Relaxed structures: amorphous Ga52Zn19Si17In12 oxide

A learned potential made each cell by melting and quenching, and DFT then relaxed it at 0 K.

A cell of the glass, with its volume free (Ga21In5O61Si7Zn8), relaxed in r2SCAN+rVV10:
102
Lattice="10.7579 0 0 0 10.7579 0 0 0 10.7579" pbc="T T T"
O 1.917 7.838 0.11
O 1.495 0.392 0.244
Ga 6.212 0.391 0.253
O 4.396 0.903 0.492
Ga 8.934 3.314 0.61
Zn 9.431 0.163 0.756
O 10.519 9.356 0.775
O 7.132 2.924 0.856
O 6.339 9.301 0.864
O 10.079 1.925 0.951
O 2.337 5.558 1.016
O 10.305 6.757 0.983
Ga 8.411 6.354 1.17
Ga 3.276 7.191 1.381
O 2.276 2.868 1.499
Ga 0.995 1.507 1.717
O 8.807 4.721 1.84
Si 10.179 8.179 1.804
O 8.55 8.057 2.074
O 6.308 0.697 2.171
O 3.458 8.763 2.381
In 4.047 1.403 2.482
Ga 7.292 9.656 2.477
Ga 6.72 2.489 2.596
O 8.878 10.696 2.691
O 2.168 0.566 2.938
In 2.156 4.54 2.861
O 3.617 6.044 3.148
O 0.304 8.303 3.14
O 5.119 3.004 3.357
Zn 1.886 9.462 3.445
O 0.055 1.663 3.451
O 8.279 2.453 3.55
Si 9.297 1.195 3.665
Zn 9.394 4.658 3.665
Ga 4.747 9.089 3.686
O 0.487 5.427 3.823
O 6.51 8.979 3.93
O 4.273 0.084 4.243
O 5.981 6.323 4.181
Si 4.393 6.381 4.537
O 2.142 3.402 4.641
Zn 1.714 1.519 4.669
O 8.672 6.309 4.651
In 0.146 7.215 4.975
O 4.033 7.903 4.957
O 9.24 0.539 5.202
O 6.572 0.778 5.2
Zn 5.044 3.602 5.326
O 9.842 3.699 5.294
Si 7.182 6.151 5.278
O 1.458 9.094 5.384
Si 4.988 0.613 5.649
Ga 0.817 4.307 5.607
O 6.923 4.525 5.63
O 4.073 5.357 5.783
Si 7.88 0.739 6.117
O 4.442 2.017 6.15
O 1.346 5.994 6.263
Ga 8.435 3.835 6.429
Zn 3.148 9.031 6.392
O 1.601 0.876 6.454
O 4.835 10.07 6.62
O 6.898 7.012 6.663
O 10.029 8.114 6.654
In 0.094 10.164 6.738
O 7.987 2.139 6.958
Zn 6.477 8.958 7.04
Ga 2.898 5.96 7.241
O 7.913 10.333 7.218
O 0.644 3.671 7.455
O 8.826 5.143 7.69
O 3.425 7.654 7.732
Ga 1.146 1.963 7.886
O 10.395 0.906 8.215
Si 10.087 7.798 8.267
Ga 7.435 6.214 8.42
Ga 10.297 4.482 8.74
O 8.529 7.848 8.741
O 0.251 9.066 8.734
O 6.088 4.998 8.829
In 8.429 1.233 8.876
O 2.976 5.199 8.908
O 0.029 6.449 8.895
O 5.931 8.658 8.893
O 2.458 2.267 9.184
Ga 4.146 8.403 9.268
O 2.987 9.853 9.306
O 6.402 1.408 9.444
O 8.988 3.287 9.527
Ga 4.609 5.502 9.808
Zn 6.01 3.205 9.958
Ga 3.066 0.776 10.058
Ga 7.302 8.59 10.147
O 0.646 4.37 10.283
Ga 1.247 9.443 10.277
O 8.129 10.382 10.258
Ga 2.494 3.78 10.424
O 7.353 6.682 10.531
Ga 0.97 6.224 10.601
O 4.369 3.926 10.747
O 4.47 7.143 10.662

A cell of the glass, with its volume free (Ga21In5O60Si7Zn7), relaxed in r2SCAN+rVV10:
100
Lattice="10.6946 0 0 0 10.6946 0 0 0 10.6946" pbc="T T T"
O 6.729 6.636 0.027
Si 7.977 5.612 0.058
O 4.727 8.479 0.39
Ga 6.552 8.396 0.531
Ga 9.761 8.421 0.72
In 3.373 0.748 0.851
O 0.738 7.639 0.934
O 3.429 6.237 1.029
O 10.16 2.182 1.242
O 8.042 4.518 1.261
O 2.489 9.548 1.296
Ga 8.981 0.79 1.39
O 5.38 0.898 1.39
Ga 4.096 4.551 1.362
O 8.06 8.636 1.519
O 2.955 3.187 1.749
O 0.365 5.353 1.771
Ga 3.46 7.957 1.793
O 10.137 10.067 1.831
In 10.352 3.674 2.597
Zn 1.17 10.353 2.609
O 7.789 0.324 2.732
O 2.669 0.962 2.848
O 5.4 4.422 2.795
Ga 0.644 6.858 2.815
Ga 7.372 4.856 2.946
Zn 5.922 0.285 3.176
Si 2.559 2.537 3.227
O 7.161 6.586 3.202
O 4.792 8.457 3.216
O 2.344 7.494 3.323
Ga 8.562 9.324 3.28
O 9.993 7.999 3.605
O 1.133 2.946 3.802
O 8.87 4.258 3.972
Ga 6.087 7.541 4.22
O 3.748 2.972 4.287
Si 4.82 4.17 4.325
O 0.645 5.842 4.518
O 1.473 9.949 4.477
In 3.337 9.209 4.584
O 7.215 8.992 4.67
O 9.497 10.238 4.748
O 4.839 0.063 4.794
O 6.239 3.748 5.017
O 4.244 5.515 4.995
Zn 2.42 6.207 5.037
Ga 0.118 8.902 5.028
O 7.78 1.604 5.148
Ga 9.936 5.034 5.349
Si 8.901 0.611 5.785
Si 6.852 2.619 6.013
O 6.112 7.122 6.107
O 3.202 7.824 6.132
O 10.163 1.416 6.313
Si 4.832 0.381 6.41
O 9 6.218 6.431
Ga 7.029 8.833 6.574
O 5.643 1.774 6.665
O 10.528 4.032 6.732
O 0.373 8.284 6.719
O 3.333 0.472 6.947
Ga 4.439 6.454 6.953
O 8.157 10.515 7.009
O 7.731 3.394 7.121
O 5.514 9.786 7.195
Si 10.647 2.564 7.326
In 7.299 5.639 7.391
O 2.665 5.82 7.405
O 5.42 4.893 7.646
O 1.469 2.361 7.741
Ga 9.826 7.326 7.741
Ga 1.954 7.603 7.714
O 8.115 8.067 7.982
Zn 2.075 4.273 8.368
Ga 2.843 1.292 8.53
O 4.904 7.404 8.54
O 9.795 2.31 8.748
O 0.526 6.815 8.817
O 2.631 8.884 8.872
Ga 8.094 2.912 8.983
O 3.489 2.975 8.964
Ga 5.127 3.643 8.996
In 8.502 10.067 9
Ga 4.532 9.17 9.064
O 6.392 2.324 9.313
O 7.986 4.771 9.324
O 4.367 0.33 9.59
O 10.174 9.311 9.814
O 6.588 9.647 9.795
O 0.963 4.329 9.951
O 1.776 0.927 10.121
Zn 4.724 6.45 10.176
Zn 0.55 2.486 10.319
Zn 1.421 9.476 10.259
Ga 6.15 0.771 10.384
O 8.124 0.939 10.439
O 5.138 4.548 10.575
Ga 0.445 5.966 10.619
O 9.284 6.579 10.673

A cell of the glass, with its volume free (Ga21In5O61Si7Zn8), relaxed in r2SCAN+rVV10:
102
Lattice="10.6569 0 0 0 10.6569 0 0 0 10.6569" pbc="T T T"
O 9.271 0.168 0.511
O 4.386 1.336 0.461
O 10.473 5.152 0.707
O 2.6 5.221 0.801
In 6.364 7.764 0.84
O 0.013 7.913 0.866
Zn 0.638 3.258 0.973
In 6.064 2.476 1.263
O 4.909 4.101 1.307
Zn 3.298 7.032 1.323
O 2.127 10.09 1.273
In 8.426 5.209 1.418
Ga 3.07 0.939 1.675
O 8.067 3.083 1.727
O 4.626 8.329 1.764
O 6.43 0.414 1.909
O 2.252 2.58 1.858
Ga 0.526 6.258 2.047
Ga 8.195 10.402 1.952
O 6.731 6.067 2.195
Ga 3.375 4.358 2.329
O 7.674 8.692 2.295
Zn 0.721 9.157 2.311
O 1.788 7.491 2.696
O 10.562 2.856 2.794
O 9.567 6.337 3.009
O 4.054 0.197 3.149
Ga 8.888 2.461 3.292
O 1.452 4.97 3.283
O 3.883 5.974 3.294
Zn 3.647 8.895 3.274
Si 5.641 0.553 3.368
O 8.677 0.618 3.503
O 5.895 2.138 3.63
Ga 1.526 3.088 3.682
Ga 5.68 5.835 3.657
O 0.632 10.307 3.794
O 3.425 3.372 3.937
Ga 7.21 8.551 4.097
Ga 2.186 6.399 4.373
O 6.308 10.212 4.495
Si 9.5 6.714 4.629
O 6.065 7.296 4.798
O 2.992 8.112 4.886
O 8.775 8.165 4.911
O 8.43 2.744 5.035
Ga 4.924 3.113 4.989
O 1.563 1.866 5.089
O 5.982 4.655 5.071
Si 0.852 0.349 5.182
O 0.377 6.944 5.161
O 8.734 5.509 5.339
In 8.244 0.782 5.676
O 4.439 1.327 5.721
O 2.184 5.45 6.096
O 2.009 10.281 6.094
O 10.255 0.667 6.205
Si 2.843 8.904 6.3
Ga 8.248 4.027 6.392
Ga 6.269 6.375 6.431
Ga 2.862 1.947 6.561
Ga 5.356 0.108 6.727
O 3.895 3.543 6.659
O 4.348 9.261 6.8
Zn 0.824 6.656 7.028
O 7.147 10.314 7.02
Si 3.344 4.997 7.14
O 4.523 6.126 7.13
O 7.157 2.545 7.259
O 9.835 3.621 7.433
O 7.404 5.352 7.495
O 2.234 7.963 7.463
Ga 10.652 1.937 7.845
O 6.387 7.707 7.835
O 1.781 1.904 7.961
O 5.18 1.168 8.34
Ga 7.337 9.105 8.435
Si 6.251 2.434 8.596
In 4.272 7.721 8.626
O 9.331 0.921 8.714
O 2.793 4.939 8.668
O 10.552 6.231 8.811
O 5.592 3.853 9.05
Ga 9.841 4.462 9.109
O 9.095 8.972 9.107
Ga 6.811 5.441 9.249
O 3.798 9.667 9.399
O 0.72 10.092 9.497
Si 9.833 10.372 9.669
O 10.565 2.911 9.898
Zn 1.604 5.902 9.887
Ga 5.128 0.123 9.972
O 6.899 1.816 10.007
O 8.19 4.317 9.964
O 5.347 6.395 10.023
Ga 9.673 7.432 10.086
O 6.489 9.503 10.052
Zn 4.16 4.647 10.193
O 2.596 7.542 10.15
Ga 2.188 9.348 10.225
Zn 8.757 2.227 10.403
O 7.993 6.782 10.461

A cell of the glass, with its volume free (Ga21In5O61Si7Zn8), relaxed in r2SCAN+rVV10:
102
Lattice="10.8509 0 0 0 10.8509 0 0 0 10.8509" pbc="T T T"
Ga 7.896 5.921 0.042
Zn 8.862 0.429 0.112
O 6.449 2.436 0.145
O 10.837 2.741 0.068
O 8.724 4.186 0.142
O 1.393 5.631 0.113
O 10.058 9.684 0.101
O 3.798 2.522 0.215
O 2.492 8.487 0.489
O 7.508 9.695 0.586
O 4.897 10.454 0.723
O 3.905 5.642 0.792
Zn 10.441 5.751 0.829
O 1.716 10.819 0.975
Ga 5.093 1.482 1.136
O 6.483 5.055 1.113
O 5.464 7.986 1.182
Ga 8.99 8.724 1.237
Si 6.078 9.45 1.331
O 8.757 6.826 1.53
Ga 7.5 3.029 1.641
Ga 3.166 9.931 1.636
O 8.816 1.584 1.691
In 2.24 4.682 1.885
Ga 5.353 6.344 1.947
O 1.678 2.542 1.964
Zn 10.503 2.616 2.161
O 0.074 4.674 2.395
O 3.74 0.871 2.554
O 6.112 2.117 2.59
O 9.361 9.439 2.893
O 6.313 9.891 2.884
Si 2.88 2.15 3.002
O 3.725 3.583 2.988
O 8.308 3.977 3.113
Ga 8.318 5.803 3.137
O 3.42 9.117 3.339
Zn 8.803 0.4 3.381
O 4.219 6.519 3.493
O 6.707 6.532 3.455
O 10.386 1.699 3.975
O 1.963 5.556 4.002
O 9.666 6.597 4.108
Ga 2.64 7.414 4.076
Ga 4.97 9.81 4.098
Ga 0.138 5.288 4.207
O 0.999 8.279 4.28
Ga 10.035 8.419 4.264
Ga 6.131 1.822 4.379
O 2.377 2.117 4.546
O 7.827 1.306 4.781
Ga 5.561 6.715 4.823
Zn 8.927 2.919 4.854
In 3.584 4.175 5.018
O 5.033 0.475 5.105
Ga 0.818 1.371 5.213
O 5.415 3.201 5.346
O 5.531 8.502 5.394
O 10.205 4.308 5.515
O 9.019 9.054 5.607
O 2.869 7.597 6.005
O 4.78 5.617 6.055
Zn 1.734 9.054 6.054
O 0.801 10.585 6.053
O 2.394 4.337 6.771
Ga 4.793 0.816 6.947
O 0.769 2.204 6.914
O 8.22 3.221 6.871
O 7.79 5.922 6.92
Zn 6.201 3.592 7.047
Si 5.55 8.913 7.02
Ga 9.304 4.861 7.078
Si 8.619 9.479 7.071
O 3.408 1.887 7.255
Ga 3.694 6.526 7.263
O 7.012 9.5 7.321
O 9.122 0.158 7.433
O 4.384 9.936 7.387
Si 2.18 2.848 7.463
O 10.688 6.324 7.638
Zn 0.219 0.432 7.798
O 6.217 1.613 7.756
Ga 8.034 1.615 7.776
O 5.269 7.507 7.783
O 9.233 8.514 8.202
Ga 6.62 6.237 8.259
O 5.645 4.654 8.577
O 10.071 4.065 8.707
In 1.133 5.112 8.827
Si 10.3 7.473 8.79
O 2.949 6.23 8.882
O 1.994 3.227 9.039
O 0.843 8.193 9.188
O 1.243 0.234 9.314
O 8.803 1.838 9.509
O 6.93 6.957 9.851
Si 9.6 3.19 9.995
O 9.701 6.623 10.053
In 5.151 4.037 10.476
Ga 1.036 9.609 10.465
In 1.862 1.752 10.647
Ga 2.843 6.87 10.626

A cell of the glass, with its volume free (Ga22In4O61Si7Zn8), relaxed in r2SCAN+rVV10:
102
Lattice="10.6286 0 0 0 10.6286 0 0 0 10.6286" pbc="T T T"
Ga 6.143 2.426 0.055
Si 4.512 8.039 0.122
Ga 0.877 0.186 0.226
O 0.937 2.059 0.243
Ga 2.901 2.079 0.152
O 9.18 6.603 0.417
O 5.628 4.275 0.5
O 5.736 7.027 0.506
O 4.61 1.517 0.571
Zn 1.201 4.327 1.229
Ga 7.642 0.374 1.341
O 2.349 6.079 1.409
Ga 4.354 10.503 1.381
Zn 4.079 4.84 1.482
O 3.838 8.639 1.496
O 8.8 9.355 1.52
O 2.829 3.364 1.58
O 7.139 2.293 1.675
O 0.732 9.973 1.841
O 10.051 4.25 1.901
Ga 9.363 5.968 2.131
O 9.314 1.028 2.24
O 6.101 10.219 2.164
Si 9.927 10.111 2.538
Zn 6.255 6.997 2.557
O 3.301 0.675 2.848
Zn 3.063 7.332 2.819
O 4.615 6.017 2.947
O 10.546 7.158 2.893
Ga 9.775 2.759 2.971
O 7.863 6.101 3.147
Si 6.889 2.669 3.227
Zn 2.595 2.618 3.341
O 5.473 3.275 3.573
O 0.706 2.385 3.822
O 8.186 3.51 3.765
O 7.158 1.19 3.967
Ga 6.254 9.999 4.026
O 6.052 8.206 4.111
O 9.777 9.788 4.083
O 2.902 9.079 4.249
Si 3.269 0.01 4.336
Ga 4.798 4.817 4.354
O 2.079 6.619 4.373
Si 0.465 6.774 4.35
O 3.07 4.144 4.508
O 4.809 0.202 4.947
Ga 8.018 5.282 4.853
O 10.249 5.461 4.858
O 6.191 5.53 5.35
O 2.457 0.852 5.448
Si 7.778 1.037 5.531
O 9.209 1.688 5.604
O 0.351 7.893 5.558
Ga 9.235 8.852 5.587
O 7.571 10.039 5.578
Ga 2.545 7.965 5.685
In 0.592 1.641 5.772
Ga 6.025 7.411 5.799
O 8.19 7.284 5.943
O 4.185 7.154 6.102
O 6.658 1.942 6.306
Ga 2.61 4.238 6.277
O 8.517 4.419 6.449
Ga 4.832 1.432 6.454
O 4.034 3.065 6.678
O 0.871 3.585 6.741
Ga 10.246 5.028 6.686
O 2.246 5.726 7.286
O 9.967 9.477 7.252
O 6.272 8.094 7.54
O 2.453 8.53 7.523
O 4.85 0.262 7.835
In 7.9 2.953 7.799
O 8.305 0.755 7.946
O 0.373 1.176 7.87
O 9.975 6.416 7.945
Ga 3.674 6.778 7.884
Ga 7.937 7.229 7.899
Zn 0.576 8.018 7.921
Si 9.781 0.142 8.243
Zn 4.497 3.694 8.453
O 4.916 5.579 8.524
Zn 3.384 9.963 8.679
In 6.617 10.015 8.7
O 6.24 3.032 8.946
In 0.836 3.051 8.954
O 9.482 3.645 8.981
O 7.685 5.708 8.992
O 2.882 3.062 9.237
O 8.189 8.57 9.201
Ga 9.53 5.431 9.587
O 3.361 7.334 9.781
O 10.018 10.386 9.823
Ga 6.116 5.564 9.92
O 0.786 5.12 10.015
O 0.588 8.112 9.966
O 5.004 9.37 10
O 2.64 0.093 10.331
O 7.098 0.737 10.289
Ga 1.667 6.733 10.485
Ga 9.431 8.466 10.553

A cell of the glass, with its volume free (Ga21In5O60Si7Zn7), relaxed in r2SCAN+rVV10:
100
Lattice="10.6372 0 0 0 10.6372 0 0 0 10.6372" pbc="T T T"
Ga 2.701 10.062 0.011
In 10.402 6.311 0.069
Ga 9.676 3.083 0.211
O 3.29 8.375 0.411
O 5.695 5.286 0.556
O 8.376 6.731 0.652
Zn 4.985 7.304 0.659
O 2.61 2.543 0.777
O 10.634 1.665 0.953
Ga 7.509 5.184 1.026
O 9.24 9.76 1.008
O 5.518 2.405 1.28
In 4.011 4.057 1.486
In 7.61 8.571 1.46
O 2.018 0.104 1.553
Si 1.519 1.633 1.575
O 7.882 1.666 1.553
O 9.682 4.294 1.736
O 0.554 7.38 1.683
Ga 2.343 7.505 1.701
O 3.212 5.892 2.004
O 6.019 10.475 2.113
Si 6.439 1.401 2.249
Zn 9.452 0.592 2.254
O 5.885 7.65 2.364
O 7.446 4.867 2.863
O 1.282 2.244 3.061
O 3.042 8.511 3.188
Si 9.028 4.402 3.257
Zn 10.28 7.273 3.368
O 8.55 8.186 3.385
O 3.738 3.066 3.483
In 5.003 9.285 3.557
Zn 6.249 6.182 3.725
O 6.419 1.856 3.835
Zn 2.796 5.952 3.916
O 9.169 0.345 4.138
Si 2.194 3.008 4.149
O 9.78 5.559 4.079
O 9.001 3.113 4.192
O 1.719 4.487 4.533
O 1.116 9.817 4.468
O 4.581 5.895 4.568
O 1.32 7.163 4.575
Si 2.131 8.588 4.603
Ga 8.116 1.682 4.842
Ga 4.707 2.001 4.766
Si 7.848 8.249 4.873
O 6.51 9.11 4.906
O 4.421 0.217 4.961
O 7.414 6.69 5.281
O 2.438 2.148 5.474
Ga 10.3 10.195 5.496
Zn 0.282 5.359 5.706
O 3.308 8.536 5.718
O 9.003 8.811 5.89
O 5.043 3.057 6.182
In 4.35 4.997 6.335
O 7.583 1.407 6.579
Ga 4.044 9.982 6.569
O 10.405 1.027 6.698
Ga 7.836 5.866 6.923
Ga 1.392 1.979 6.982
O 0.613 3.835 7.109
O 9.762 6.233 7.055
O 0.535 9.028 7.063
O 8.15 4.062 7.188
O 2.485 0.242 7.286
Zn 6.558 2.923 7.37
O 2.789 5.582 7.537
O 5.956 5.302 7.628
Ga 9.538 8.056 7.66
O 5.394 9.566 7.816
Ga 8.776 0.907 7.927
O 7.69 7.369 8.035
Si 1.634 9.681 8.017
Ga 9.694 3.821 8.088
O 2.85 8.711 8.429
O 8.974 9.84 8.498
O 2.22 2.614 8.557
Ga 6.107 7.962 8.579
Ga 1.789 4.468 8.812
Ga 2.923 6.975 8.828
O 9.466 2.211 9.044
O 5.518 2.969 9.128
Ga 5.251 4.936 9.338
O 4.753 6.851 9.277
O 7.114 0.904 9.42
O 10.29 7.883 9.409
O 1.124 10.243 9.516
Ga 5.707 10.422 9.486
Ga 3.647 2.368 9.688
O 10.534 4.401 9.723
O 4.054 0.527 9.943
O 1.741 6.093 9.872
O 3.589 4.288 9.956
Ga 9.989 9.59 10.02
O 6.251 8.817 10.303
Ga 6.81 2.38 10.44
O 7.926 3.833 10.454
